Relaxed structures: Cmcm ScGe2(010) on Cmce BaSiN2(010)

6 cells of ScGe2(010) on 2 of BaSiN2(010), with [100] along [001]; the film is strained by −1.2% and −2.1% in the plane and +1.6% along its normal. The learned potential PET-MAD placed the film on the substrate, for up to three pairs of terminations. DFT then relaxed up to 6 Å on each side of the interface, with the rest of the substrate held and the rest of the film rigid, and the same atoms of each slab alone.

The interface (32 Ba, 48 Ge, 64 N, 24 Sc and 32 Si atoms), relaxed in r2SCAN+rVV10:
200
Lattice="0 7.5741 0 -11.1989 0 0 0 0 50.4" pbc="T T F"
Ba -8.394 0.371 6.807
Ba -2.795 0.371 6.807
Ba -11.195 3.434 6.801
Ba -5.595 3.434 6.801
N -5.6 0.67 7.516
N 0 0.67 7.516
N -8.398 3.132 7.517
N -2.798 3.132 7.517
N -9.798 5.685 7.603
N -6.998 5.688 7.6
N -4.199 5.685 7.603
N -1.398 5.688 7.6
Si -8.396 4.818 8.082
Si -2.797 4.818 8.082
Si -11.197 6.558 8.081
Si -5.598 6.558 8.081
Si -11.196 1.087 9.242
Si -5.597 1.087 9.242
Si -8.396 2.716 9.244
Si -2.796 2.716 9.244
N -9.796 1.901 9.805
N -6.998 1.9 9.806
N -4.196 1.901 9.805
N -1.398 1.9 9.806
N -8.396 4.391 9.814
N -2.797 4.391 9.814
N -11.197 6.987 9.812
N -5.598 6.987 9.812
Ba -11.198 4.317 10.537
Ba -5.598 4.317 10.537
Ba -8.395 7.06 10.535
Ba -2.796 7.06 10.535
Ba -5.599 0.492 12.484
Ba 0 0.492 12.484
Ba -8.399 3.295 12.484
Ba -2.8 3.295 12.484
N -8.399 0.611 13.2
N -2.8 0.611 13.2
N -5.599 3.176 13.2
N 0 3.176 13.2
N -9.799 5.681 13.249
N -6.999 5.681 13.249
N -4.2 5.681 13.249
N -1.4 5.681 13.249
Si -5.599 4.85 13.794
Si 0 4.85 13.794
Si -8.399 6.511 13.794
Si -2.8 6.511 13.794
Si -8.399 1.063 14.915
Si -2.8 1.063 14.915
Si -5.599 2.724 14.915
Si 0 2.724 14.915
N -9.799 1.893 15.46
N -6.999 1.893 15.46
N -4.2 1.893 15.46
N -1.4 1.893 15.46
N -5.599 4.398 15.509
N 0 4.398 15.509
N -8.399 6.963 15.509
N -2.8 6.963 15.509
Ba -8.399 4.279 16.225
Ba -2.8 4.279 16.225
Ba -5.599 7.082 16.225
Ba 0 7.082 16.225
Ba -8.399 0.492 18.169
Ba -2.8 0.492 18.169
Ba -5.599 3.295 18.169
Ba 0 3.295 18.169
N -5.599 0.611 18.885
N 0 0.611 18.885
N -8.399 3.176 18.885
N -2.8 3.176 18.885
N -9.799 5.681 18.934
N -6.999 5.681 18.934
N -4.2 5.681 18.934
N -1.4 5.681 18.934
Si -8.399 4.85 19.479
Si -2.8 4.85 19.479
Si -5.599 6.511 19.479
Si 0 6.511 19.479
Si -5.599 1.063 20.6
Si 0 1.063 20.6
Si -8.399 2.724 20.6
Si -2.8 2.724 20.6
N -9.799 1.893 21.145
N -6.999 1.893 21.145
N -4.2 1.893 21.145
N -1.4 1.893 21.145
N -8.399 4.398 21.195
N -2.8 4.398 21.195
N -5.599 6.963 21.195
N 0 6.963 21.195
Ba -5.599 4.279 21.91
Ba 0 4.279 21.91
Ba -8.399 7.082 21.91
Ba -2.8 7.082 21.91
Ba -5.598 0.523 23.885
Ba -0.004 0.525 23.883
Ba -2.799 3.249 23.88
Ba -8.402 3.252 23.882
N -8.398 0.567 24.543
N -2.804 0.561 24.533
N -11.197 3.212 24.535
N -5.604 3.207 24.542
N -9.801 5.679 24.533
N -7.001 5.675 24.537
N -4.201 5.668 24.532
N -1.401 5.673 24.531
Si -5.601 4.883 25.132
Si 0 4.886 25.129
Si -8.401 6.464 25.132
Si -2.802 6.46 25.128
Si -8.4 0.999 26.284
Si -2.801 0.996 26.276
Si -5.6 2.773 26.283
Si -0.002 2.776 26.277
N -9.799 1.89 26.673
N -7.001 1.887 26.68
N -4.202 1.882 26.673
N -1.401 1.885 26.667
N -11.197 4.447 26.831
N -5.603 4.445 26.834
N -8.4 6.901 26.835
N -2.803 6.899 26.83
Ba -2.801 4.141 27.706
Ba -8.398 4.161 27.718
Ba -5.6 7.185 27.722
Ba -0.005 7.201 27.713
Ge -8.756 0.101 30.739
Ge -10.617 1.962 30.84
Ge -5.03 3.89 30.779
Ge -6.885 1.983 30.862
Ge -3.166 2.025 30.907
Ge -1.298 0.118 30.998
Ge -1.276 3.877 30.95
Ge -10.597 5.778 31.015
Ge -6.902 5.772 30.986
Ge -3.166 5.784 30.96
Ge -5.016 0.122 31.098
Ge -8.76 3.843 31.123
Sc -6.897 0.092 33.235
Sc -3.148 0.102 33.223
Sc -10.635 3.885 33.228
Sc -6.877 3.89 33.235
Sc -10.623 0.093 33.258
Sc -3.153 3.894 33.257
Ge -8.754 1.986 34.003
Ge -5.022 1.997 34.001
Ge -1.292 1.993 34.008
Ge -8.757 5.779 34.003
Ge -5.022 5.78 34.008
Ge -1.288 5.78 34.01
Ge -10.622 1.992 35.682
Ge -6.889 1.992 35.682
Ge -3.156 1.992 35.682
Ge -10.622 5.779 35.682
Ge -6.889 5.779 35.682
Ge -3.156 5.779 35.682
Sc -8.755 0.099 36.416
Sc -5.022 0.099 36.416
Sc -1.289 0.099 36.416
Sc -8.755 3.886 36.416
Sc -5.022 3.886 36.416
Sc -1.289 3.886 36.416
Ge -8.756 1.993 38.61
Ge -5.023 1.993 38.61
Ge -1.29 1.993 38.61
Ge -8.756 5.78 38.61
Ge -5.023 5.78 38.61
Ge -1.29 5.78 38.61
Ge -10.622 0.099 38.663
Ge -6.889 0.099 38.663
Ge -3.156 0.099 38.663
Ge -10.622 3.886 38.663
Ge -6.889 3.886 38.663
Ge -3.156 3.886 38.663
Sc -10.624 1.987 40.826
Sc -6.891 1.987 40.826
Sc -3.158 1.987 40.826
Sc -10.624 5.774 40.826
Sc -6.891 5.774 40.826
Sc -3.158 5.774 40.826
Ge -8.758 0.096 41.591
Ge -5.024 0.096 41.591
Ge -1.292 0.096 41.591
Ge -8.758 3.883 41.591
Ge -5.024 3.883 41.591
Ge -1.292 3.883 41.591
Ge -10.627 0.099 43.403
Ge -6.894 0.099 43.403
Ge -3.161 0.099 43.403
Ge -10.627 3.885 43.403
Ge -6.894 3.885 43.403
Ge -3.161 3.885 43.403
Sc -8.761 1.993 43.68
Sc -5.028 1.993 43.68
Sc -1.295 1.993 43.68
Sc -8.761 5.78 43.68
Sc -5.028 5.78 43.68
Sc -1.295 5.78 43.68

The strained slab of Cmcm ScGe2(010) alone (48 Ge and 24 Sc atoms), relaxed in r2SCAN+rVV10:
72
Lattice="0 7.5741 0 -11.1989 0 0 0 0 25.92" pbc="T T F"
Ge -8.752 0.093 6.512
Ge -5.02 0.093 6.52
Ge -1.296 0.093 6.514
Ge -8.76 3.881 6.519
Ge -5.026 3.881 6.511
Ge -1.284 3.881 6.516
Ge -10.621 1.991 6.618
Ge -6.888 1.986 6.618
Ge -3.155 1.983 6.617
Ge -10.621 5.77 6.616
Ge -6.888 5.774 6.616
Ge -3.155 5.778 6.616
Sc -10.622 0.093 8.864
Sc -6.889 0.093 8.87
Sc -3.156 0.093 8.875
Sc -10.622 3.88 8.875
Sc -6.889 3.88 8.869
Sc -3.156 3.88 8.864
Ge -8.756 1.986 9.605
Ge -5.023 1.986 9.606
Ge -1.29 1.986 9.605
Ge -8.756 5.773 9.606
Ge -5.023 5.773 9.606
Ge -1.29 5.773 9.605
Ge -10.622 1.986 11.29
Ge -6.889 1.986 11.29
Ge -3.156 1.986 11.29
Ge -10.622 5.773 11.29
Ge -6.889 5.773 11.29
Ge -3.156 5.773 11.29
Sc -8.755 0.093 12.025
Sc -5.022 0.093 12.025
Sc -1.289 0.093 12.025
Sc -8.755 3.88 12.025
Sc -5.022 3.88 12.025
Sc -1.289 3.88 12.025
Ge -8.756 1.987 14.218
Ge -5.023 1.987 14.218
Ge -1.29 1.987 14.218
Ge -8.756 5.774 14.218
Ge -5.023 5.774 14.218
Ge -1.29 5.774 14.218
Ge -10.622 0.093 14.271
Ge -6.889 0.093 14.271
Ge -3.156 0.093 14.271
Ge -10.622 3.88 14.271
Ge -6.889 3.88 14.271
Ge -3.156 3.88 14.271
Sc -10.624 1.981 16.434
Sc -6.891 1.981 16.434
Sc -3.158 1.981 16.434
Sc -10.624 5.768 16.434
Sc -6.891 5.768 16.434
Sc -3.158 5.768 16.434
Ge -8.758 0.089 17.199
Ge -5.024 0.089 17.199
Ge -1.292 0.089 17.199
Ge -8.758 3.877 17.199
Ge -5.024 3.877 17.199
Ge -1.292 3.877 17.199
Ge -10.627 0.092 19.011
Ge -6.894 0.092 19.011
Ge -3.161 0.092 19.011
Ge -10.627 3.88 19.011
Ge -6.894 3.88 19.011
Ge -3.161 3.88 19.011
Sc -8.761 1.987 19.288
Sc -5.028 1.987 19.288
Sc -1.295 1.987 19.288
Sc -8.761 5.774 19.288
Sc -5.028 5.774 19.288
Sc -1.295 5.774 19.288

The interface (32 Ba, 48 Ge, 64 N, 24 Sc and 32 Si atoms), relaxed in r2SCAN+rVV10:
200
Lattice="0 7.5741 0 -11.1989 0 0 0 0 50.4" pbc="T T F"
Ba -8.394 0.371 7.26
Ba -2.795 0.371 7.26
Ba -11.195 3.434 7.254
Ba -5.595 3.434 7.254
N -5.6 0.67 7.968
N 0 0.67 7.968
N -8.398 3.132 7.97
N -2.798 3.132 7.97
N -9.798 5.685 8.056
N -6.998 5.688 8.053
N -4.199 5.685 8.056
N -1.398 5.688 8.053
Si -8.396 4.818 8.535
Si -2.797 4.818 8.535
Si -11.197 6.558 8.534
Si -5.598 6.558 8.534
Si -11.196 1.087 9.695
Si -5.597 1.087 9.695
Si -8.396 2.716 9.697
Si -2.796 2.716 9.697
N -9.796 1.901 10.258
N -6.998 1.9 10.259
N -4.196 1.901 10.258
N -1.398 1.9 10.259
N -8.396 4.391 10.267
N -2.797 4.391 10.267
N -11.197 6.987 10.265
N -5.598 6.987 10.265
Ba -11.198 4.317 10.99
Ba -5.598 4.317 10.99
Ba -8.395 7.06 10.988
Ba -2.796 7.06 10.988
Ba -5.599 0.492 12.937
Ba 0 0.492 12.937
Ba -8.399 3.295 12.937
Ba -2.8 3.295 12.937
N -8.399 0.611 13.652
N -2.8 0.611 13.652
N -5.599 3.176 13.652
N 0 3.176 13.652
N -9.799 5.681 13.702
N -6.999 5.681 13.702
N -4.2 5.681 13.702
N -1.4 5.681 13.702
Si -5.599 4.85 14.247
Si 0 4.85 14.247
Si -8.399 6.511 14.247
Si -2.8 6.511 14.247
Si -8.399 1.063 15.368
Si -2.8 1.063 15.368
Si -5.599 2.724 15.368
Si 0 2.724 15.368
N -9.799 1.893 15.912
N -6.999 1.893 15.912
N -4.2 1.893 15.912
N -1.4 1.893 15.912
N -5.599 4.398 15.962
N 0 4.398 15.962
N -8.399 6.963 15.962
N -2.8 6.963 15.962
Ba -8.399 4.279 16.678
Ba -2.8 4.279 16.678
Ba -5.599 7.082 16.678
Ba 0 7.082 16.678
Ba -8.399 0.492 18.622
Ba -2.8 0.492 18.622
Ba -5.599 3.295 18.622
Ba 0 3.295 18.622
N -5.599 0.611 19.338
N 0 0.611 19.338
N -8.399 3.176 19.338
N -2.8 3.176 19.338
N -9.799 5.681 19.387
N -6.999 5.681 19.387
N -4.2 5.681 19.387
N -1.4 5.681 19.387
Si -8.399 4.85 19.932
Si -2.8 4.85 19.932
Si -5.599 6.511 19.932
Si 0 6.511 19.932
Si -5.599 1.063 21.053
Si 0 1.063 21.053
Si -8.399 2.724 21.053
Si -2.8 2.724 21.053
N -9.799 1.893 21.598
N -6.999 1.893 21.598
N -4.2 1.893 21.598
N -1.4 1.893 21.598
N -8.399 4.398 21.647
N -2.8 4.398 21.647
N -5.599 6.963 21.647
N 0 6.963 21.647
Ba -5.599 4.279 22.363
Ba 0 4.279 22.363
Ba -8.399 7.082 22.363
Ba -2.8 7.082 22.363
Ba -11.191 0.519 24.295
Ba -5.584 0.486 24.286
Ba -8.396 3.232 24.292
Ba -2.801 3.302 24.272
N -8.327 0.556 24.992
N -0.103 3.171 25.041
N -9.794 5.641 24.994
N -6.987 5.561 25.025
N -4.191 5.705 25.087
N -1.395 5.77 25.071
N -2.841 0.722 25.207
N -5.476 3.083 25.151
Si -5.559 4.791 25.628
Si -0.019 4.86 25.578
Si -8.371 6.445 25.55
Si -2.809 6.581 25.658
Si -8.369 0.992 26.733
Si -0.012 2.75 26.786
Si -5.563 2.728 26.928
Si -2.792 1.05 26.996
N -9.784 1.869 27.126
N -7.004 1.857 27.328
N -11.181 4.433 27.295
N -5.584 4.423 27.349
N -8.385 6.886 27.262
N -2.801 6.923 27.384
N -1.347 1.896 27.506
N -4.192 1.895 27.695
Ba -2.739 4.313 27.849
Ba -8.429 4.189 27.858
Ba -5.664 7.044 27.866
Ba -11.105 7.104 27.854
Sc -4.263 1.9 30.117
Sc -0.584 1.95 30.23
Sc -7.969 1.835 30.414
Sc -0.528 5.631 30.83
Sc -8.01 5.735 30.829
Sc -4.258 5.678 30.847
Ge -2.385 0.04 30.914
Ge -6.146 3.76 30.912
Ge -9.909 0.06 30.994
Ge -9.838 3.729 30.981
Ge -6.098 0.058 31.066
Ge -2.421 3.719 31.055
Ge -8.011 0.05 32.834
Ge -4.233 0.06 32.801
Ge -0.549 0.062 32.758
Ge -7.986 3.729 32.765
Ge -4.291 3.721 32.794
Ge -0.518 3.72 32.808
Sc -9.868 1.89 33.49
Sc -6.126 1.891 33.484
Sc -2.398 1.892 33.48
Sc -9.867 5.676 33.488
Sc -6.132 5.673 33.483
Sc -2.392 5.679 33.479
Ge -7.997 1.889 35.733
Ge -4.264 1.889 35.733
Ge -0.531 1.889 35.733
Ge -9.863 3.783 35.68
Ge -6.13 3.783 35.68
Ge -2.397 3.783 35.68
Ge -7.997 5.676 35.733
Ge -4.264 5.676 35.733
Ge -0.531 5.676 35.733
Ge -9.863 7.57 35.68
Ge -6.13 7.57 35.68
Ge -2.397 7.57 35.68
Sc -7.996 3.783 37.926
Sc -4.263 3.783 37.926
Sc -0.53 3.783 37.926
Sc -7.996 7.57 37.926
Sc -4.263 7.57 37.926
Sc -0.53 7.57 37.926
Ge -9.863 1.889 38.662
Ge -6.13 1.889 38.662
Ge -2.397 1.889 38.662
Ge -9.863 5.676 38.662
Ge -6.13 5.676 38.662
Ge -2.397 5.676 38.662
Ge -7.996 1.889 40.355
Ge -4.263 1.889 40.355
Ge -0.53 1.889 40.355
Ge -7.996 5.676 40.355
Ge -4.263 5.676 40.355
Ge -0.53 5.676 40.355
Sc -9.864 3.781 41.023
Sc -6.131 3.781 41.023
Sc -2.398 3.781 41.023
Sc -9.864 7.568 41.023
Sc -6.131 7.568 41.023
Sc -2.398 7.568 41.023
Ge -9.858 1.896 43.309
Ge -6.125 1.896 43.309
Ge -2.392 1.896 43.309
Ge -7.997 3.784 43.325
Ge -4.264 3.784 43.325
Ge -0.531 3.784 43.325
Ge -9.858 5.684 43.309
Ge -6.125 5.684 43.309
Ge -2.392 5.684 43.309
Ge -7.997 7.571 43.325
Ge -4.264 7.571 43.325
Ge -0.531 7.571 43.325

The strained slab of Cmcm ScGe2(010) alone (48 Ge and 24 Sc atoms), relaxed in r2SCAN+rVV10:
72
Lattice="0 7.5741 0 -11.1989 0 0 0 0 25.92" pbc="T T F"
Sc -7.962 1.865 6.631
Sc -4.229 1.865 6.631
Sc -0.496 1.865 6.631
Sc -7.962 5.652 6.631
Sc -4.229 5.652 6.631
Sc -0.496 5.652 6.631
Ge -9.828 3.758 6.956
Ge -6.095 3.758 6.957
Ge -2.362 3.759 6.955
Ge -9.828 7.545 6.956
Ge -6.095 7.545 6.955
Ge -2.362 7.545 6.957
Ge -7.962 3.758 8.769
Ge -4.228 3.758 8.769
Ge -0.496 3.758 8.768
Ge -7.961 7.545 8.769
Ge -4.23 7.545 8.769
Ge -0.496 7.545 8.769
Sc -9.828 1.865 9.454
Sc -6.095 1.865 9.454
Sc -2.362 1.865 9.454
Sc -9.828 5.652 9.454
Sc -6.095 5.652 9.454
Sc -2.362 5.652 9.454
Ge -9.828 3.758 11.648
Ge -6.095 3.758 11.648
Ge -2.362 3.758 11.648
Ge -9.828 7.545 11.648
Ge -6.095 7.545 11.648
Ge -2.362 7.545 11.648
Ge -7.961 1.865 11.701
Ge -4.229 1.865 11.701
Ge -0.495 1.865 11.701
Ge -7.961 5.652 11.701
Ge -4.229 5.652 11.701
Ge -0.495 5.652 11.701
Sc -7.961 3.758 13.894
Sc -4.228 3.758 13.894
Sc -0.495 3.758 13.894
Sc -7.961 7.545 13.894
Sc -4.228 7.545 13.894
Sc -0.495 7.545 13.894
Ge -9.828 1.865 14.629
Ge -6.095 1.865 14.629
Ge -2.362 1.865 14.629
Ge -9.828 5.652 14.629
Ge -6.095 5.652 14.629
Ge -2.362 5.652 14.629
Ge -7.96 1.864 16.323
Ge -4.227 1.864 16.323
Ge -0.494 1.864 16.323
Ge -7.96 5.651 16.323
Ge -4.227 5.651 16.323
Ge -0.494 5.651 16.323
Sc -9.828 3.757 16.99
Sc -6.096 3.757 16.99
Sc -2.362 3.757 16.99
Sc -9.828 7.544 16.99
Sc -6.096 7.544 16.99
Sc -2.362 7.544 16.99
Ge -9.823 1.872 19.276
Ge -6.09 1.872 19.276
Ge -2.357 1.872 19.276
Ge -7.962 3.759 19.292
Ge -4.229 3.759 19.292
Ge -0.496 3.759 19.292
Ge -9.823 5.659 19.276
Ge -6.09 5.659 19.276
Ge -2.357 5.659 19.276
Ge -7.962 7.546 19.292
Ge -4.229 7.546 19.292
Ge -0.496 7.546 19.292
